Relaxed structures from a DFT study of the reaction P=O + HF → P(F)-OH of one molecule with one P=O bond in borophosphosilicate glass with three B and two P to 14 Si (modelled as Si28B6P4O75)

They can include metastable forms, forms that only their symmetry keeps from distorting, and reference structures, such as a clean host or a free molecule. Many lattices were held, and may come from another functional. Learned potentials proposed many of the starting structures, and made any amorphous part.

A cell of the film after the reaction (6 B, 1 F, 1 H, 75 O, 4 P and 28 Si atoms), relaxed in r2SCAN+rVV10:
115
Lattice="11.5217 0.0742 -0.0318 0.0749 11.6752 -0.374 -0.0308 -0.3733 11.58" pbc="T T T"
O 4.2 7.615 -0.031
Si 8.434 8.091 0.245
O 3.782 10.364 0.337
O 6.333 11.043 0.276
Si 0.286 0.626 0.401
Si 7.18 0.684 0.384
O 1.91 3.412 0.388
Si 3.498 3.663 0.487
O 1.864 6.656 0.47
O 9.119 9.519 0.499
O 3.878 5.231 0.671
P 3.41 6.719 0.793
O 11.155 11.166 0.764
O 8.636 0.441 1.034
O 6.47 1.943 1.143
O 9.389 5.085 1.11
Si 5.056 10.746 1.23
Si 9.611 10.88 1.182
O 0.269 1.952 1.305
B 0.903 3.15 1.286
O 8.191 7.376 1.687
O 4.056 2.924 1.796
Si 5.259 1.964 2.22
O 0.544 4.054 2.239
Si 8.752 5.971 2.297
O 3.448 7.025 2.338
O 4.681 0.472 2.397
O 5.435 9.67 2.385
O 9.517 10.792 2.788
O 7.485 5.21 2.957
O 5.209 5.404 3.448
O 9.933 6.236 3.358
O 2.626 4.856 3.467
B 6.485 5.853 3.634
Si 3.723 5.998 3.603
O 5.775 2.523 3.659
Si 1.255 4.066 3.69
B 5.335 9.863 3.743
O 1.579 2.539 4.126
Si 10.349 11.115 4.13
O 11.414 0.533 4.16
O 4.235 10.509 4.238
O 6.75 6.919 4.433
O 6.322 9.47 4.586
O 0.281 4.789 4.745
O 11.016 9.752 4.71
Si 10.498 5.82 4.806
Si 0.998 1.312 5.002
O 3.62 6.873 4.989
O 8.744 8.544 5.034
O 6.946 1.046 5.209
P 5.813 2.118 5.152
Si 7.172 8.255 5.217
O 2.164 0.299 5.441
O 4.503 1.346 5.434
O 10.962 7.189 5.531
O 9.276 -0.004 5.649
O 9.321 5.046 5.592
Si 10.25 8.636 5.603
Si 3.702 -0.069 5.685
F 3.637 4.74 5.827
O 6.04 3.245 6.058
O 8.843 2.529 6.242
Si 8.229 1.049 6.258
O 0.278 1.93 6.303
H 5.661 4.714 6.425
P 4.12 6.312 6.403
O 5.539 5.69 6.649
Si 9.169 4 6.822
O 6.947 8.164 6.822
O 4.002 11.096 6.814
O 4.601 7.777 6.886
O 10.286 9.075 7.148
Si 0.37 2.933 7.549
O 1.721 3.772 7.523
O 3.035 6.131 7.544
O 7.628 0.511 7.638
O 10.624 3.988 7.561
B 5.82 7.883 7.552
O 8.024 4.567 7.786
Si 2.765 4.705 8.308
Si 4.631 11.409 8.269
O 10.878 -0.196 8.383
Si 10.245 10.034 8.414
O 6.056 10.654 8.447
O 4.141 3.91 8.505
Si 7.499 11.381 8.647
O 4.802 1.335 8.699
O 9.424 1.809 8.938
O 0.414 1.945 8.882
O 5.868 7.792 8.899
O 8.725 10.331 8.877
P 10.689 1.139 9.198
Si 7.521 4.467 9.316
Si 4.941 2.798 9.356
O 3.62 10.896 9.407
O 6.477 3.249 9.489
O 11.144 9.421 9.595
O 2.138 5.078 9.747
O 6.789 5.818 9.793
O 0.532 7.196 9.907
B 6.57 7.167 9.876
B 0.696 8.549 9.933
O 8.855 4.265 10.209
O 1.903 9.068 10.277
O 7.274 0.581 10.382
Si 1.071 5.873 10.646
O 10.857 0.703 10.662
Si 2.797 10.349 10.674
O 4.222 2.692 10.799
O 11.336 4.978 10.923
O 7.077 7.894 10.926
O 9.433 6.752 11.014
Si 9.746 5.165 11.187
O 1.739 -0.127 11.53

A cell of the film with the gas or its products, at a minimum along the reaction's path (6 B, 1 F, 1 H, 75 O, 4 P and 28 Si atoms), relaxed in r2SCAN+rVV10:
115
Lattice="11.6022 -0.2262 0.2442 -0.2275 11.764 -0.137 0.246 -0.1383 11.7051" pbc="T T T"
Si 5.875 8.527 0.09
O 1.274 8.763 0.057
O 4.854 9.759 0.284
O 10.753 0.486 0.409
O 8.369 1.545 0.361
O 9.865 3.643 0.597
O 5.238 7.106 0.552
O 8.324 10.81 0.799
O 2.5 3.303 0.854
Si 10.251 5.164 0.951
O 7.217 8.736 0.963
Si 9.302 0.465 1.113
O 0.173 5.487 1.239
O 4.762 0.534 1.307
P 1.878 9.055 1.448
O 2.579 10.461 1.382
Si 4.213 10.723 1.401
B 7.932 9.742 1.543
O 4.364 4.83 1.607
O 6.899 5.517 1.827
Si 5.368 6.091 1.81
O 2.752 7.988 1.938
P 3.035 4.081 1.957
O 9.27 5.75 2.078
B 0.925 5.844 2.321
O 0.599 9.279 2.332
B 7.995 6.121 2.38
O 2.116 5.197 2.589
O 9.473 0.852 2.691
O 4.934 10.343 2.789
O 8.276 9.668 2.857
O 3.391 3.228 3.22
O 0.493 6.765 3.231
O 5.044 6.776 3.214
O 7.825 7.113 3.291
Si 0.11 8.297 3.568
Si 8.56 8.439 3.866
O 10.134 8.193 3.964
O 7.445 0.862 4.078
P 9.009 0.753 4.178
Si 4.529 10.205 4.343
O 2.926 10.3 4.392
O 5.302 2.235 4.681
Si 3.79 2.79 4.729
Si 4.902 7.182 4.75
O 9.405 2.156 4.788
O 9.312 11.404 4.816
O 0.794 8.828 4.91
O 5.002 8.784 4.924
Si 6.252 1.037 5.19
O 0.288 1.917 5.194
O 5.231 11.4 5.182
O 2.863 1.586 5.257
O 3.478 6.627 5.272
O 7.891 8.617 5.322
O 1.256 5.044 5.504
Si 1.803 9.929 5.503
O 3.656 4.059 5.725
O 6.139 6.601 5.65
O 1.087 11.336 5.818
Si 1.482 1.164 5.987
Si 10.531 2.374 5.958
Si 2.766 5.389 6.009
O 10.652 3.989 6.077
B 11.564 4.983 6.109
Si 7.358 7.452 6.303
O 11.151 6.244 6.536
O 6.896 1.461 6.605
O 8.632 6.407 6.616
O 2.577 9.194 6.712
P 9.951 6.895 7.292
O 10.046 8.358 7.291
O 10.118 1.799 7.394
O 1.409 1.711 7.502
O 2.664 5.752 7.571
O 6.921 8.063 7.711
H 11.037 9.196 7.793
F 0.206 9.949 7.906
Si 6.835 1.24 8.203
Si 3.06 9.4 8.221
O 4.538 8.803 8.417
O 5.662 0.194 8.549
O 3.026 10.993 8.498
O 8.226 0.63 8.735
O 9.969 6.266 8.724
Si 5.794 7.897 8.843
Si 9.713 1.245 8.851
O 3.589 1.824 8.906
Si 2.008 2.193 8.919
O 6.526 2.633 8.973
O 5.401 6.339 9.013
O 1.825 3.77 9.052
Si 2.159 5.336 9.051
Si 4.213 0.364 9.224
O 2.116 8.681 9.304
O 0.788 6.072 9.429
O 10.673 0.111 9.475
B 4.69 5.52 9.843
O 9.73 2.501 9.89
Si 10.979 6.513 10.008
O 1.245 1.47 10.14
O 3.347 5.724 10.062
O 6.462 8.367 10.229
O 11.188 8.083 10.281
Si 0.949 9.136 10.308
O 5.283 4.452 10.421
Si 6.269 3.204 10.476
O 0.684 10.693 10.461
Si 11.751 0.102 10.692
O 4.301 0.204 10.826
O 7.699 3.655 11.095
Si 9.039 2.79 11.331
O 10.287 5.864 11.29
O 5.642 2.086 11.458
B 4.971 0.951 11.758

A cell of the film after the reaction (6 B, 1 F, 1 H, 75 O, 4 P and 28 Si atoms), relaxed in r2SCAN+rVV10:
115
Lattice="11.6022 -0.2262 0.2442 -0.2275 11.764 -0.137 0.246 -0.1383 11.7051" pbc="T T T"
O 1.097 9.935 0.015
B 4.904 0.998 0.1
O 8.375 1.482 0.174
Si 5.832 8.405 0.193
O 4.851 9.654 0.456
O 9.802 3.558 0.708
O 5.198 7.001 0.699
O 2.541 3.439 0.76
O 8.075 10.767 0.771
Si 9.204 0.341 0.953
Si 10.224 5.1 0.963
O 7.204 8.596 1.036
O 0.154 5.465 1.217
O 2.329 8.014 1.173
P 1.74 9.348 1.302
O 4.92 0.468 1.368
B 7.864 9.67 1.556
Si 4.335 10.685 1.566
O 2.712 10.498 1.726
O 4.44 4.723 1.875
P 3.005 4.1 1.965
O 6.924 5.489 2.004
Si 5.391 6.037 1.989
O 9.296 5.774 2.085
B 0.938 5.923 2.237
O 0.564 9.426 2.328
O 9.462 0.791 2.514
O 2.145 5.302 2.521
B 8.042 6.123 2.475
O 8.316 9.657 2.836
O 5.064 10.311 2.95
O 0.522 6.885 3.116
O 3.097 3.132 3.201
O 5.04 6.819 3.351
O 7.907 7.119 3.384
Si 0.143 8.39 3.538
Si 8.598 8.483 3.918
P 9.058 0.811 4.03
O 7.497 0.999 4.016
O 10.183 8.29 4.043
O 5.209 2.155 4.451
O 9.546 2.222 4.543
Si 4.675 10.224 4.515
O 3.078 10.397 4.638
Si 3.71 2.72 4.651
O 9.338 11.481 4.713
O 0.916 8.89 4.849
Si 5.036 7.18 4.922
Si 6.279 1.14 5.11
O 5.069 8.788 5.109
O 2.857 1.525 5.32
O 0.305 1.908 5.269
O 7.887 8.714 5.346
O 5.437 11.437 5.262
O 1.351 5.195 5.374
O 3.654 6.616 5.54
O 3.685 4.014 5.617
Si 1.864 9.945 5.601
O 10.752 4.134 5.729
B 0.035 5.367 5.671
O 6.331 6.613 5.732
Si 10.57 2.532 5.787
Si 2.826 5.329 6.034
O 1.072 11.31 5.997
Si 1.479 1.157 6.086
O 11.207 6.364 6.386
Si 7.526 7.519 6.397
O 6.784 1.766 6.514
O 8.872 6.632 6.69
O 2.446 9.155 6.875
O 9.867 8.652 7.148
O 10.006 2.189 7.252
P 10.264 7.137 7.379
H 10.509 9.293 7.494
O 1.451 1.76 7.58
O 2.612 5.408 7.617
F 0.12 7.992 7.822
O 6.968 8.069 7.806
Si 6.739 1.447 8.102
Si 3.071 9.298 8.343
O 5.667 0.279 8.395
O 4.518 8.63 8.432
O 8.172 0.917 8.588
O 3.126 10.889 8.62
Si 9.643 1.558 8.683
O 9.983 6.459 8.782
Si 5.816 7.792 8.888
O 6.365 2.747 8.993
O 5.46 6.219 9.041
O 10.596 0.349 9.133
O 3.584 1.716 9.085
Si 2.012 2.084 9.066
Si 2.143 5.188 9.144
Si 4.317 0.291 9.27
O 1.84 3.631 9.38
O 0.761 5.918 9.453
O 2.13 8.64 9.48
O 0.198 10.478 9.563
O 9.738 2.685 9.852
B 4.681 5.489 9.902
O 3.344 5.753 10.052
Si 11.009 6.433 10.083
O 1.206 1.209 10.161
O 6.371 8.267 10.324
Si 0.857 9.207 10.277
Si 11.556 -0.032 10.373
Si 6.222 3.227 10.546
O 5.212 4.457 10.599
O 4.612 0.055 10.837
O 11.33 7.867 10.755
O 7.675 3.665 11.117
O 10.208 5.65 11.23
Si 9.028 2.812 11.314
O 5.68 2.07 11.534
O 10.831 -0.025 11.834

A cell of the film after the reaction (6 B, 1 F, 1 H, 75 O, 4 P and 28 Si atoms), relaxed in r2SCAN+rVV10:
115
Lattice="11.6022 -0.2262 0.2442 -0.2275 11.764 -0.137 0.246 -0.1383 11.7051" pbc="T T T"
O 1.495 8.878 0.024
Si 5.765 8.544 0.082
O 8.393 1.552 0.247
O 10.769 0.479 0.313
O 4.763 9.788 0.317
O 9.86 3.655 0.584
O 5.152 7.134 0.581
H 1.957 2.798 0.699
O 2.763 3.339 0.719
O 8.343 10.816 0.711
Si 10.172 5.195 0.948
O 7.153 8.789 0.869
Si 9.308 0.475 1.022
O 0.1 5.539 1.224
O 4.824 0.598 1.261
O 2.549 10.673 1.417
Si 4.205 10.815 1.417
P 1.897 9.241 1.476
B 7.864 9.786 1.463
O 4.232 4.848 1.557
O 6.808 5.53 1.816
Si 5.252 6.065 1.811
P 2.879 4.108 2.107
O 9.175 5.749 2.072
O 2.771 8.256 2.109
O 0.511 9.42 2.186
B 0.876 5.977 2.263
O 2.148 5.474 2.427
B 7.898 6.151 2.355
O 9.456 0.891 2.591
F 1.478 3.292 2.594
O 8.123 9.749 2.8
O 4.909 10.448 2.81
O 0.439 6.92 3.142
O 4.988 6.735 3.244
O 7.747 7.188 3.226
O 3.631 3.466 3.33
Si 0.032 8.449 3.448
O 10.057 8.315 3.809
Si 8.475 8.521 3.793
O 7.447 0.897 4.025
P 9.016 0.794 4.089
Si 4.52 10.249 4.359
O 2.925 10.438 4.458
O 9.416 2.199 4.69
O 9.34 11.442 4.708
O 5.319 2.24 4.798
Si 3.826 2.842 4.816
Si 4.921 7.189 4.769
O 0.716 9.026 4.764
O 4.949 8.8 4.895
Si 6.303 1.031 5.196
O 2.839 1.631 5.222
O 0.271 1.935 5.173
O 5.288 11.394 5.209
O 7.888 8.705 5.284
O 1.292 5.065 5.43
O 3.538 6.614 5.375
Si 1.742 10.021 5.478
O 6.206 6.674 5.65
Si 10.522 2.442 5.875
O 3.648 4.043 5.892
Si 1.471 1.246 5.997
O 10.666 4.053 5.969
B 11.595 5.036 6.035
O 1.076 11.411 5.962
Si 2.758 5.396 6.063
Si 7.425 7.537 6.302
O 11.229 6.29 6.488
O 7.023 1.409 6.584
O 8.739 6.566 6.614
O 2.395 9.181 6.684
O 10.076 1.892 7.317
P 10.092 7.034 7.281
O 10.307 8.469 7.336
O 1.405 1.883 7.489
O 2.521 5.781 7.604
O 6.953 8.139 7.712
Si 3.028 9.331 8.142
Si 6.908 1.229 8.179
O 4.459 8.628 8.247
O 5.74 0.172 8.529
O 3.118 10.913 8.466
O 10.083 6.323 8.695
O 8.295 0.66 8.764
Si 9.772 1.309 8.782
O 3.63 1.755 8.812
Si 5.778 7.87 8.775
Si 2.082 2.226 8.912
O 6.56 2.646 8.886
O 5.515 6.279 8.939
Si 2.184 5.378 9.128
Si 4.276 0.316 9.175
O 1.995 3.786 9.208
O 2.022 8.66 9.199
O 10.795 0.179 9.328
O 0.808 6.034 9.618
B 4.751 5.527 9.788
O 9.83 2.541 9.85
O 3.433 5.85 10.029
Si 10.984 6.522 10.049
O 1.333 1.475 10.145
O 6.274 8.405 10.203
Si 0.994 9.129 10.332
O 0.693 10.689 10.304
Si 6.313 3.218 10.389
O 5.266 4.417 10.358
O 11.226 8.075 10.418
Si 11.79 0.12 10.606
O 4.338 0.213 10.786
O 7.744 3.687 10.993
Si 9.075 2.817 11.264
O 10.187 5.877 11.278
O 5.733 2.072 11.362
B 5.048 0.962 11.692

A cell of the film with the gas or its products, at a minimum along the reaction's path (6 B, 1 F, 1 H, 75 O, 4 P and 28 Si atoms), relaxed in r2SCAN+rVV10:
115
Lattice="11.787 -0.1262 0.1582 -0.1263 11.8653 0.0899 0.1592 0.0905 11.5547" pbc="T T T"
Si 10.945 9.631 0.241
Si 3.95 11.722 0.209
O 4.921 1.165 0.549
Si 5.201 2.732 0.474
O 9.721 10.644 0.486
O 8.353 0.917 0.742
O 1.685 3.323 0.835
O 8.486 3.263 1.161
Si 5.652 7.332 1.23
O 4.644 8.531 1.549
O 3.856 10.756 1.493
B 8.627 1.948 1.586
O 11.309 8.822 1.577
O 4.959 5.909 1.656
O 0.057 0.173 1.847
O 5.407 3.467 1.936
O 7.069 7.612 1.921
B 4.248 9.666 2.2
P 2.245 3.208 2.288
O 3.162 4.505 2.455
O 2.993 1.981 2.57
P 4.759 4.72 2.643
B 8.139 7.349 2.711
O 8.957 1.735 2.875
O 8.536 6.069 2.922
B 11.521 8.801 2.899
O 1.008 3.44 3.159
O 0.128 7.768 3.32
O 8.831 8.397 3.298
O 8.326 11.003 3.53
P 11.668 11.47 3.482
O 10.423 4.351 3.619
O 4.188 9.713 3.57
O 11.394 9.932 3.711
Si 9.082 0.542 3.951
O 5.205 4.948 3.997
O 1.19 11.844 4.125
H 3.348 2.339 4.189
Si 0.037 4.199 4.22
Si 9.3 5.39 4.175
Si 8.146 9.545 4.22
O 10.676 0.284 4.267
O 6.607 9.07 4.296
O 0.72 5.599 4.676
Si 5.16 9.5 4.843
F 3.245 2.919 4.944
Si 11.701 6.892 4.895
O 10.133 6.495 5.04
O 8.222 4.66 5.108
O 8.358 1.04 5.273
O 3.341 0.364 5.634
O 11.508 3.106 5.624
O 8.741 9.677 5.721
O 5.387 10.846 5.693
Si 1.66 11.837 5.693
O 0.382 7.952 5.94
O 4.579 8.394 5.852
O 5.829 1.462 6.1
Si 4.796 0.239 6.319
O 1.408 10.371 6.296
O 0.894 1.052 6.367
Si 7.407 1.446 6.505
Si 7.788 4.45 6.648
Si 0.446 2.552 6.737
O 6.297 5.025 6.882
B 8.639 9.068 6.949
O 7.834 2.893 7.025
O 8.696 7.718 7.044
Si 1.128 8.938 6.973
O 1.722 3.457 7.09
Si 4.111 8.193 7.387
O 2.508 8.25 7.415
O 8.836 5.204 7.612
O 7.639 0.355 7.667
O 4.612 0.023 7.911
O 4.617 6.778 7.903
O 4.027 4.238 8.043
Si 5.232 5.306 8.044
O 8.483 9.792 8.091
O 11.269 2.326 8.194
Si 9.026 6.665 8.238
Si 2.444 4.141 8.321
O 0.18 9.097 8.272
O 10.122 11.801 8.349
O 4.712 9.318 8.397
O 1.792 5.614 8.614
Si 8.58 11.33 8.566
O 10.531 6.805 8.785
Si 11.165 0.989 9.106
Si 4.185 10.699 9.055
O 0.89 0.598 9.207
O 2.577 10.587 9.271
O 5.973 5.249 9.488
O 8.002 6.94 9.462
Si 11.467 7.885 9.531
O 2.187 3.28 9.696
B 1.687 6.164 9.867
O 0.939 7.27 10.082
O 8.23 11.46 10.143
O 8.97 3.557 10.155
Si 1.622 11.483 10.238
Si 6.912 6.209 10.374
O 4.834 11.053 10.503
O 10.469 1.11 10.562
O 10.626 8.644 10.677
O 2.339 5.567 10.938
Si 2.647 3.976 11.076
O 0.656 10.525 11.073
Si 9.337 0.143 11.221
O 2.76 0.404 11.161
O 6.736 2.971 11.186
O 6.051 7.299 11.193
O 4.205 3.67 11.308
P 8.089 3.76 11.29
O 7.635 5.25 11.517

A cell of the film after the reaction (6 B, 1 F, 1 H, 75 O, 4 P and 28 Si atoms), relaxed in r2SCAN+rVV10:
115
Lattice="11.787 -0.1262 0.1582 -0.1263 11.8653 0.0899 0.1592 0.0905 11.5547" pbc="T T T"
Si 10.946 9.632 0.233
Si 4.001 11.741 0.163
Si 5.263 2.769 0.411
O 4.958 1.201 0.474
O 9.726 10.654 0.458
O 8.393 0.938 0.786
O 1.837 3.262 0.946
O 8.532 3.288 1.186
Si 5.696 7.334 1.299
O 3.966 10.785 1.466
B 8.666 1.978 1.62
O 4.664 8.52 1.601
O 11.25 8.824 1.584
O 5.098 5.912 1.839
O 0.036 0.151 1.854
O 5.484 3.427 1.911
O 7.133 7.69 1.918
B 4.27 9.682 2.199
O 2.848 1.744 2.328
O 3.269 4.455 2.374
P 2.264 3.197 2.524
P 4.833 4.639 2.694
B 8.158 7.407 2.76
O 8.989 1.769 2.913
B 11.483 8.787 2.902
O 0.796 3.506 2.957
O 8.518 6.124 3
H 3.131 1.347 3.168
O 0.066 7.741 3.305
O 8.836 8.446 3.377
P 11.662 11.454 3.489
O 4.13 9.747 3.569
O 8.31 11.049 3.566
O 10.339 4.357 3.719
O 11.416 9.916 3.73
Si 9.097 0.575 3.985
F 2.678 3.102 4.149
O 5.222 4.716 4.083
O 1.201 11.844 4.116
O 10.687 0.27 4.292
Si 9.265 5.436 4.26
O 6.563 9.133 4.266
Si 8.107 9.597 4.258
Si 11.792 4.069 4.362
O 0.705 5.595 4.657
Si 5.112 9.518 4.836
Si 11.699 6.893 4.903
O 10.131 6.522 5.122
O 8.168 4.722 5.175
O 8.394 1.083 5.314
O 3.33 0.538 5.562
O 11.596 3.096 5.63
O 5.293 10.868 5.687
Si 1.682 11.855 5.686
O 4.588 8.377 5.839
O 8.646 9.733 5.779
O 0.441 7.987 5.898
O 5.841 1.484 6.087
Si 4.763 0.301 6.292
O 1.557 10.371 6.288
O 0.859 0.999 6.381
Si 7.411 1.47 6.527
Si 7.747 4.472 6.706
Si 0.496 2.528 6.751
O 6.243 5.006 6.914
Si 1.184 8.944 6.96
B 8.57 9.104 6.999
O 7.827 2.911 7.073
O 1.84 3.326 7.13
O 8.589 7.75 7.074
O 2.533 8.215 7.427
Si 4.135 8.191 7.385
O 7.609 0.359 7.676
O 8.769 5.242 7.682
O 4.523 0.068 7.872
O 4.642 6.797 7.951
O 4.034 4.243 8.148
Si 5.228 5.314 8.109
O 11.318 2.341 8.21
O 0.223 9.114 8.248
O 8.477 9.818 8.153
O 10.228 -0.019 8.273
Si 8.987 6.714 8.267
O 4.735 9.361 8.343
Si 2.454 4.062 8.406
O 1.732 5.511 8.645
Si 8.565 11.368 8.595
O 10.519 6.865 8.727
Si 4.178 10.72 9.017
Si 11.178 1.005 9.122
O 0.886 0.563 9.217
O 2.583 10.559 9.277
O 6.029 5.269 9.516
O 8.024 7.001 9.54
Si 11.487 7.897 9.499
O 2.217 3.223 9.791
B 1.649 6.098 9.887
O 0.928 7.238 10.052
O 9.072 3.627 10.195
Si 1.634 11.462 10.249
O 8.215 11.532 10.168
Si 6.939 6.23 10.426
O 4.867 11.08 10.444
O 10.487 1.14 10.579
O 10.652 8.662 10.647
O 2.295 5.53 10.971
O 0.684 10.512 11.111
Si 9.352 0.179 11.237
O 2.789 0.378 11.153
O 6.821 2.987 11.155
Si 2.678 3.95 11.175
O 4.286 3.745 11.27
P 8.161 3.795 11.31
O 6.033 7.271 11.258
O 7.675 5.272 11.557

A cell of the film after the reaction (6 B, 1 F, 1 H, 75 O, 4 P and 28 Si atoms), relaxed in r2SCAN+rVV10:
115
Lattice="11.787 -0.1262 0.1582 -0.1263 11.8653 0.0899 0.1592 0.0905 11.5547" pbc="T T T"
Si 3.99 11.755 0.242
Si 10.959 9.6 0.274
O 9.733 10.609 0.507
O 4.953 1.198 0.569
Si 5.285 2.768 0.59
O 8.307 0.809 0.818
O 1.699 3.412 0.957
O 8.686 3.151 1.111
Si 5.597 7.262 1.327
O 3.918 10.751 1.499
B 8.639 1.869 1.606
O 4.612 8.488 1.611
O 11.281 8.782 1.614
O 0.058 0.138 1.887
O 4.93 5.865 1.856
O 7.04 7.53 1.972
O 5.42 3.424 2.108
B 4.196 9.64 2.22
P 2.272 3.123 2.394
O 2.985 1.871 2.546
O 3.172 4.416 2.682
P 4.759 4.649 2.825
B 8.11 7.293 2.769
O 8.927 1.704 2.915
B 11.536 8.769 2.929
O 8.569 6.031 2.969
O 1.056 3.319 3.333
O 0.161 7.734 3.334
O 8.748 8.352 3.387
O 8.323 10.969 3.528
P 11.667 11.44 3.522
O 4.013 9.668 3.586
O 10.466 4.334 3.688
O 11.421 9.895 3.748
Si 9.063 0.502 3.975
O 5.194 4.868 4.188
Si 9.35 5.389 4.231
O 6.475 9.172 4.229
Si 8.041 9.539 4.229
O 1.174 11.832 4.181
O 10.657 0.242 4.296
Si 0.071 4.177 4.301
O 0.773 5.585 4.718
Si 5.031 9.541 4.832
Si 11.76 6.885 4.925
O 10.189 6.496 5.093
O 8.272 4.686 5.186
O 8.329 0.969 5.303
O 5.181 10.921 5.638
O 3.242 0.636 5.747
Si 1.631 11.879 5.749
O 11.501 3.166 5.765
O 8.571 9.663 5.756
O 0.458 7.983 5.935
O 4.573 8.421 5.888
O 5.826 1.486 6.167
Si 4.715 0.325 6.345
O 0.721 0.983 6.411
O 1.544 10.387 6.354
Si 7.408 1.413 6.543
Si 7.796 4.422 6.698
Si 0.396 2.503 6.832
O 6.295 4.958 6.915
O 7.899 2.856 7.033
O 8.536 7.67 7.04
Si 1.183 8.95 7.004
B 8.521 9.028 6.967
O 1.774 3.25 7.194
Si 4.132 8.195 7.426
O 2.529 8.222 7.488
O 7.636 0.32 7.705
O 8.791 5.17 7.742
O 4.574 0.028 7.927
O 4.652 6.77 7.902
O 4.011 4.22 8.039
Si 5.221 5.28 8.059
O 8.465 9.738 8.129
O 11.22 2.303 8.303
Si 8.928 6.687 8.278
O 0.196 9.101 8.275
Si 2.456 4.037 8.403
O 4.73 9.326 8.434
O 10.108 11.746 8.415
O 1.717 5.478 8.638
Si 8.558 11.275 8.609
O 10.447 6.875 8.758
Si 4.191 10.709 9.086
Si 11.141 0.927 9.183
O 0.866 0.565 9.294
O 2.585 10.576 9.324
H 9.268 3.44 9.429
O 5.931 5.216 9.511
O 7.901 6.967 9.498
Si 11.45 7.883 9.517
O 2.286 3.228 9.818
O 8.457 3.147 9.878
B 1.65 6.095 9.867
O 0.898 7.207 10.037
O 8.2 11.389 10.184
Si 1.641 11.462 10.31
Si 6.838 6.186 10.418
O 4.856 11.092 10.516
O 10.393 1.102 10.609
O 10.647 8.644 10.683
O 2.347 5.566 10.942
F 9.751 4.577 11.076
O 0.69 10.491 11.149
O 2.778 0.399 11.211
Si 2.701 3.993 11.189
Si 9.291 0.083 11.268
P 8.289 3.824 11.303
O 5.944 7.208 11.283
O 6.849 3.025 11.42
O 4.262 3.735 11.466
O 7.615 5.242 11.502

A cell of the film after the gas was taken out (6 B, 75 O, 4 P and 28 Si atoms), relaxed in r2SCAN+rVV10:
113
Lattice="11.787 -0.1262 0.1582 -0.1263 11.8653 0.0899 0.1592 0.0905 11.5547" pbc="T T T"
Si 3.922 11.665 0.237
Si 10.911 9.594 0.259
O 9.678 10.593 0.505
O 4.897 1.093 0.602
Si 5.131 2.669 0.579
O 8.326 0.866 0.809
O 1.579 3.454 0.948
O 8.471 3.216 1.175
Si 5.619 7.235 1.333
O 3.816 10.656 1.486
B 8.611 1.914 1.629
O 4.59 8.426 1.612
O 11.242 8.782 1.601
O 4.978 5.819 1.848
O 11.806 0.021 2.031
O 5.382 3.369 2.049
O 7.041 7.556 1.996
B 4.15 9.567 2.221
P 2.213 3.145 2.357
O 2.933 1.89 2.456
O 3.149 4.422 2.611
P 4.74 4.6 2.791
B 8.108 7.319 2.798
O 8.956 1.73 2.918
B 11.485 8.77 2.918
O 8.553 6.053 2.995
O 1.044 3.337 3.348
O 0.077 7.727 3.33
O 8.748 8.378 3.415
O 8.304 11 3.549
P 11.649 11.444 3.508
O 3.995 9.607 3.588
O 10.445 4.346 3.682
O 11.397 9.901 3.734
Si 9.065 0.529 3.987
O 5.162 4.764 4.165
Si 9.315 5.376 4.25
O 6.469 9.183 4.233
O 1.168 11.829 4.151
O 10.655 0.248 4.302
Si 0.047 4.197 4.306
Si 8.031 9.567 4.253
O 0.747 5.608 4.715
Si 5.014 9.496 4.838
Si 11.708 6.893 4.932
O 10.149 6.473 5.132
O 8.229 4.641 5.171
O 8.332 1.02 5.307
Si 1.739 0.027 5.634
O 3.227 0.639 5.725
O 5.116 10.868 5.66
O 11.476 3.188 5.763
O 8.549 9.7 5.783
O 0.41 8.011 5.922
O 4.595 8.346 5.881
O 5.801 1.449 6.132
Si 4.684 0.301 6.342
O 1.519 10.404 6.337
O 0.712 1.011 6.368
Si 7.376 1.419 6.539
Si 7.761 4.42 6.7
Si 0.402 2.526 6.816
O 6.259 4.975 6.919
Si 1.158 8.968 6.984
B 8.517 9.065 6.999
O 7.817 2.86 7.069
O 1.793 3.282 7.135
O 8.525 7.708 7.069
O 2.507 8.224 7.438
Si 4.111 8.163 7.414
O 7.589 0.307 7.686
O 8.772 5.199 7.683
O 4.535 0.018 7.928
O 4.596 6.744 7.949
O 4.01 4.192 8.115
Si 5.208 5.268 8.092
O 8.486 9.774 8.16
O 10.202 -0.033 8.302
O 11.275 2.341 8.309
Si 8.94 6.681 8.264
O 0.182 9.123 8.265
Si 2.43 4.045 8.383
O 4.707 9.308 8.405
O 1.722 5.506 8.601
Si 8.547 11.325 8.609
O 10.468 6.865 8.729
Si 4.155 10.679 9.069
O 0.862 0.546 9.234
Si 11.142 0.975 9.177
O 2.552 10.533 9.307
O 5.961 5.206 9.527
O 7.957 6.941 9.53
Si 11.44 7.894 9.496
O 2.162 3.234 9.786
B 1.643 6.115 9.832
O 0.901 7.231 10.012
O 8.86 3.408 10.153
O 8.193 11.467 10.182
Si 1.598 11.437 10.27
Si 6.89 6.158 10.431
O 4.814 11.031 10.512
O 10.464 1.07 10.641
O 10.617 8.624 10.671
O 2.316 5.565 10.915
O 0.632 10.49 11.119
O 2.736 0.359 11.186
Si 2.585 3.979 11.161
Si 9.307 0.113 11.271
O 6.653 2.942 11.273
P 8.033 3.68 11.313
O 5.997 7.182 11.295
O 4.129 3.635 11.448
O 7.654 5.19 11.53
